Relaxed surfaces of SrCa2N2 (C2/m)

Miller indices refer to the conventional cell with roughly a = 15.8 Å, b = 3.9 Å, c = 7.8 Å, beta = 126.5°. A slab's termination, or an adsorbate's site, needn't be the most stable one. Unless it was free, the lattice is the bulk crystal's, which may come from another functional.

A (20-1) slab (8 Ca, 8 N and 4 Sr atoms), relaxed in r2SCAN:
20
Lattice="3.8066 0 0 -1.9033 6.8631 0 0 0 28.5653" pbc="T T F"
Sr 1.903 4.085 7.827
Ca 0 0.519 8.132
N 0 5.98 8.248
N 0 2.685 9.143
Ca 0 4.914 10.346
Ca 1.903 2.199 10.582
N 1.903 4.443 11.717
Ca 1.903 6.624 12.615
N 1.903 1.116 12.799
Sr 0 3.193 13.149
Sr 1.903 1.24 15.416
N 0 3.317 15.766
Ca 1.903 4.672 15.95
N 1.903 6.853 16.848
Ca 0 2.234 17.983
Ca 0 6.382 18.219
N 1.903 1.747 19.423
N 0 5.316 20.317
Ca 1.903 3.914 20.433
Sr 0 0.348 20.738
